Relaxed surfaces of NaLa6O9 (R-3m)

Miller indices refer to the conventional cell with roughly a = 3.9 Å, c = 64.7 Å. A slab's termination, or an adsorbate's site, needn't be the most stable one. Unless it was free, the lattice is the bulk crystal's, which may come from another functional.

A (0001) slab (6 La, 1 Na and 9 O atoms), relaxed in r2SCAN with the first 9 atoms held:
16
Lattice="3.9009 0 0 -1.9504 3.3783 0 0 0 34.8624" pbc="T T F"
O 0 2.252 12.198
O 0 0 13.991
La 0 2.252 14.666
O 1.95 1.126 16.192
La 0 0 17.718
O 0 2.252 18.392
O 0 0 20.186
La 0 2.252 20.861
O 1.95 1.126 22.383
O 0 0 7.843
La 0 2.252 8.472
O 1.95 1.126 10.007
La 0 0 11.523
La 0 0 23.91
O 0 2.252 24.562
Na 0 2.252 27.045

A (1 0 -1 10) slab (24 La, 4 Na and 36 O atoms), relaxed in r2SCAN with the first 28 atoms held:
64
Lattice="3.9009 0 0 0 24.4492 0 0 0 26.9194" pbc="T T F"
O 1.95 22.289 11.12
La 0 9.297 11.519
La 1.95 16.352 11.664
O 1.95 11.174 11.813
La 0 23.407 11.809
Na 1.95 6.001 11.96
O 0 18.225 11.96
O 1.95 0.827 12.108
La 0 13.044 12.112
La 1.95 20.098 12.257
La 0 2.704 12.402
O 1.95 14.162 12.8
O 0 21.216 12.946
O 1.95 3.8 13.102
O 0 9.757 13.817
O 1.95 16.791 13.973
O 0 23.845 14.119
La 1.95 10.853 14.517
La 0 17.908 14.662
La 1.95 0.514 14.808
O 0 12.73 14.812
Na 0 7.557 14.959
O 1.95 19.781 14.959
O 0 2.383 15.106
La 1.95 14.6 15.11
La 0 21.654 15.256
La 1.95 4.26 15.401
O 0 15.717 15.799
O 1.95 13.634 8.035
O 0 20.66 8.204
O 0 6.717 8.267
La 1.95 7.766 8.616
La 0 14.736 8.667
Na 0 4.471 8.752
La 1.95 21.751 8.827
O 0 9.851 9.06
La 1.95 11.531 9.148
O 1.95 16.832 9.113
La 0 18.528 9.284
O 0 23.872 9.337
La 1.95 1.07 9.554
O 0 12.657 9.832
O 1.95 19.664 9.978
O 0 2.252 10.125
O 1.95 8.134 10.885
O 0 15.22 10.943
O 0 5.423 16.034
O 1.95 22.786 15.976
O 1.95 11.306 16.794
O 0 18.343 16.941
O 1.95 0.9 17.087
La 0 12.488 17.365
O 1.95 14.135 17.583
La 1.95 19.479 17.635
La 0 2.026 17.771
O 0 21.175 17.806
O 1.95 3.706 17.859
La 0 16.255 18.092
Na 1.95 9.086 18.167
La 0 5.791 18.303
La 1.95 23.271 18.253
O 1.95 6.84 18.652
O 1.95 17.346 18.715
O 0 24.373 18.885

A (10-17) slab (24 La, 4 Na and 36 O atoms), relaxed in r2SCAN with the first 22 atoms held:
64
Lattice="3.9009 0 0 -1.9504 23.0888 0 0 0 28.9655" pbc="T T F"
O 0 13.81 12.368
O 0 6.331 12.688
La 1.95 15.625 12.906
La 0 18.963 12.892
O 1.95 1.832 13.124
O 1.95 20.782 13.429
O 0 16.644 13.734
La 0 2.851 13.952
La 0 22.601 13.967
O 1.95 12.145 14.171
O 1.95 4.666 14.491
O 0 0.53 14.795
La 0 6.489 15.027
Na 1.95 9.814 15.017
La 0 13.14 15.007
O 0 19.098 15.239
O 1.95 14.963 15.543
O 1.95 7.484 15.863
La 0 16.778 16.082
La 1.95 20.117 16.067
O 0 2.985 16.299
O 0 21.935 16.605
Na 1.95 7.566 8.395
O 1.95 9.78 8.475
O 1.95 2.977 8.824
La 0 10.882 8.795
La 0 4.217 8.928
O 0 16.675 8.929
O 1.95 12.763 9.468
O 1.95 5.712 9.639
La 1.95 17.754 9.721
La 0 14.528 9.766
O 0 0.375 10.009
O 0 19.556 10.385
La 1.95 1.48 10.628
O 1.95 15.5 10.599
La 1.95 21.343 10.829
O 0 10.843 11.073
O 0 3.637 11.257
O 0 22.281 11.689
La 1.95 11.958 11.832
La 1.95 5.262 11.864
Na 0 8.655 12.04
O 1.95 17.904 12.054
O 1.95 17.809 16.975
La 0 0.691 17.136
La 1.95 4.034 17.126
O 0 13.192 17.312
O 0 5.66 17.853
O 1.95 1.711 18.025
La 1.95 7.893 18.141
La 1.95 14.383 18.052
O 0 9.018 18.165
O 0 15.917 18.442
O 1.95 20.253 18.398
Na 0 11.192 18.715
La 0 21.28 19.196
La 1.95 18.039 19.282
O 1.95 4.086 19.522
O 1.95 22.954 19.62
O 0 19.029 20.02
La 0 4.964 20.241
La 1.95 1.775 20.331
O 0 2.795 21.071

A (10-14) slab (24 La, 4 Na and 36 O atoms), relaxed in r2SCAN with the first 26 atoms held:
64
Lattice="3.9009 0 0 0 22.1641 0 0 0 29.0793" pbc="T T F"
La 0 19.755 12.093
La 0 7.103 12.419
O 1.95 12.823 12.382
O 0 17.338 12.595
Na 1.95 10.395 12.886
O 1.95 21.478 12.886
O 0 3.453 13.177
O 1.95 7.968 13.39
La 0 13.688 13.352
La 0 1.036 13.678
La 1.95 4.343 14.142
O 1.95 15.416 14.144
O 0 19.552 14.436
O 1.95 1.926 14.644
O 0 6.062 14.935
La 0 17.135 14.937
La 1.95 20.441 15.401
La 1.95 7.789 15.727
O 0 13.509 15.69
O 1.95 18.025 15.903
O 0 0 16.194
Na 0 11.082 16.194
O 1.95 4.14 16.484
O 0 8.655 16.697
La 1.95 14.375 16.66
La 1.95 1.723 16.986
O 0 18.167 7.857
La 0 15.986 8.353
La 1.95 19.133 8.788
O 0 5.197 9.073
Na 0 9.729 9.199
O 1.95 16.675 9.237
La 1.95 6.391 9.366
O 0 20.722 9.68
O 1.95 2.486 9.901
O 0 11.782 9.907
La 1.95 12.909 10.086
O 0 7.795 10.257
La 1.95 0.28 10.408
La 0 3.486 10.677
O 0 14.883 10.701
O 1.95 18.829 11.078
O 0 1.065 11.373
O 1.95 5.526 11.579
La 1.95 16.448 11.631
La 0 5.029 17.448
O 0 15.952 17.5
O 1.95 20.413 17.706
O 0 2.649 18.001
O 1.95 6.595 18.379
La 1.95 17.992 18.402
La 0 21.197 18.671
O 1.95 13.682 18.822
La 0 8.568 18.993
O 1.95 9.695 19.172
O 0 18.992 19.178
O 1.95 0.756 19.399
La 0 15.086 19.713
O 0 4.803 19.842
Na 1.95 11.749 19.88
O 1.95 16.281 20.007
La 0 2.345 20.291
La 1.95 5.491 20.727
O 1.95 3.31 21.222

A (11-26) slab (36 La, 6 Na and 54 O atoms), relaxed in r2SCAN with the first 38 atoms held:
96
Lattice="6.7565 0 0 2.2522 22.0493 0 0 0 26.8904" pbc="T T F"
O 5.63 2.206 11.272
La 1.126 2.87 11.392
O 2.252 13.886 11.39
O 3.378 4.368 11.661
La 4.504 15.384 11.659
O 6.757 16.048 11.779
La 5.63 5.874 11.932
O 1.126 6.514 12.047
O 4.504 17.813 12.096
La 6.757 18.477 12.215
Na 1.126 8.954 12.485
O 2.252 19.979 12.485
La 4.504 21.481 12.755
O 4.504 0.095 12.875
O 7.883 11.394 12.924
La 3.378 12.034 13.039
O 2.252 1.861 13.192
La 4.504 2.525 13.311
O 5.63 13.54 13.31
O 6.757 4.023 13.581
La 7.883 15.039 13.579
O 3.378 15.703 13.698
La 2.252 5.529 13.851
O 4.504 6.169 13.966
O 7.883 17.468 14.016
La 3.378 18.132 14.135
Na 4.504 8.609 14.405
O 5.63 19.634 14.405
La 7.883 21.136 14.675
O 4.504 11.049 14.844
O 3.378 21.799 14.794
La 6.757 11.689 14.959
O 5.63 1.516 15.112
La 1.126 2.18 15.231
O 2.252 13.195 15.229
O 3.378 3.678 15.5
La 4.504 14.694 15.499
O 6.757 15.358 15.618
La 4.822 16.163 7.927
O 6.95 16.815 7.908
O 4.732 18.429 8.209
O 3.813 5.098 8.394
La 5.611 6.531 8.439
Na 1.188 9.685 8.407
La 6.919 19.151 8.465
O 0.892 7.516 8.748
La 2.178 0.214 8.97
O 4.348 0.738 8.954
O 2.214 20.522 9.038
La 3.443 12.608 9.321
O 2.161 2.457 9.353
La 4.39 3.139 9.443
O 1.541 11.607 9.539
O 5.612 14.402 9.609
O 3.415 16.345 9.711
La 7.867 15.753 9.752
O 6.501 4.897 9.875
La 2.226 6.124 9.908
O 7.886 18.088 10.189
La 3.447 18.84 10.178
O 4.452 7.17 10.284
O 5.678 20.284 10.427
Na 4.473 9.356 10.677
La 7.858 21.843 10.756
O 1.168 0.446 10.958
O 4.574 11.678 10.987
La 6.858 12.449 11.109
La 5.529 5.114 15.782
O 1.057 5.885 15.904
O 4.462 17.118 15.932
La 6.781 17.77 16.134
Na 1.158 8.208 16.213
O 2.205 19.329 16.463
O 1.178 10.394 16.607
La 4.436 20.773 16.712
O 6.753 21.525 16.701
La 3.404 11.439 16.982
O 5.886 12.667 17.015
La 4.52 1.811 17.139
O 2.216 1.218 17.179
O 6.775 3.161 17.281
O 4.089 5.956 17.351
La 7.997 14.425 17.447
O 3.47 15.107 17.537
La 2.187 4.956 17.569
O 8.039 16.826 17.936
La 3.452 17.349 17.92
O 5.668 19.091 17.852
O 4.738 10.047 18.142
La 7.72 20.462 18.425
Na 4.443 7.878 18.483
La 6.776 11.033 18.451
O 1.817 12.466 18.497
O 3.15 21.184 18.681
O 5.437 0.748 18.982
La 0.809 1.401 18.964

A (1 1 -2 12) slab (36 La, 6 Na and 54 O atoms), relaxed in r2SCAN with the first 42 atoms held:
96
Lattice="6.7565 0 0 2.2522 23.0613 0 0 0 27.9699" pbc="T T F"
O 6.757 16.663 11.716
La 7.883 22.518 11.748
O 1.126 0.091 11.976
La 2.252 5.946 12.009
O 7.883 11.884 12.071
O 4.504 6.558 12.229
La 3.378 12.496 12.29
O 4.504 18.351 12.323
O 5.63 1.779 12.583
La 6.757 18.986 12.551
La 1.126 2.414 12.811
O 5.63 13.936 12.808
Na 4.504 8.891 13.067
O 2.252 20.422 13.067
O 3.378 3.847 13.326
La 7.883 15.368 13.323
O 3.378 16.004 13.551
La 4.504 21.858 13.583
La 5.63 5.287 13.844
O 6.757 22.492 13.812
O 4.504 11.224 13.906
O 1.126 5.899 14.064
La 6.757 11.836 14.126
O 7.883 17.692 14.158
O 2.252 1.119 14.418
La 3.378 18.326 14.386
La 4.504 1.754 14.647
O 2.252 13.276 14.644
Na 1.126 8.231 14.903
O 5.63 19.762 14.903
O 6.757 3.187 15.162
La 4.504 14.709 15.159
O 6.757 15.344 15.387
La 7.883 21.198 15.419
O 3.378 21.833 15.647
La 2.252 4.627 15.679
O 1.126 10.564 15.741
O 4.504 5.239 15.899
La 3.378 11.176 15.961
O 4.504 17.032 15.994
La 6.757 17.666 16.222
O 5.63 0.459 16.254
La 6.045 0.605 8.237
O 1.353 1.316 8.203
O 7.254 5.724 8.404
La 2.273 7.149 8.665
O 5.822 2.796 8.919
La 1.189 3.614 9.076
O 4.316 8.044 9.116
Na 4.57 10.246 9.19
O 2.481 21.957 9.562
O 3.208 5.266 9.8
La 8.103 16.743 9.834
O 3.452 17.42 9.862
La 2.299 0.052 10.018
O 4.596 0.638 10.027
La 5.646 6.484 10.051
O 7.963 18.891 10.542
O 1.102 7.484 10.583
O 4.836 11.978 10.605
La 6.688 13.093 10.627
La 3.344 19.681 10.728
O 2.324 2.378 10.769
La 4.578 3.019 10.859
O 2.163 14.769 11.128
Na 1.064 9.596 11.313
O 5.403 21.098 11.399
O 6.79 4.438 11.468
La 4.442 16.119 11.512
La 1.189 1.004 16.458
O 5.597 12.685 16.502
O 2.479 19.086 16.571
Na 4.566 7.526 16.657
O 3.468 2.354 16.842
La 7.809 14.104 17.111
O 3.307 14.745 17.201
La 4.538 20.503 17.242
La 5.699 4.03 17.343
O 0.795 5.145 17.364
O 4.529 9.639 17.387
O 6.676 21.293 17.428
La 6.741 10.639 17.919
O 7.791 16.484 17.943
La 3.331 17.071 17.952
La 4.284 0.379 18.136
O 4.431 22.765 18.107
O 2.423 11.857 18.17
O 5.402 18.227 18.408
Na 1.06 6.877 18.78
O 1.315 9.079 18.854
La 4.442 13.509 18.894
O 6.565 14.327 19.051
La 3.357 9.974 19.305
O 5.133 11.399 19.566
La 6.342 16.518 19.732
O 4.277 15.807 19.767
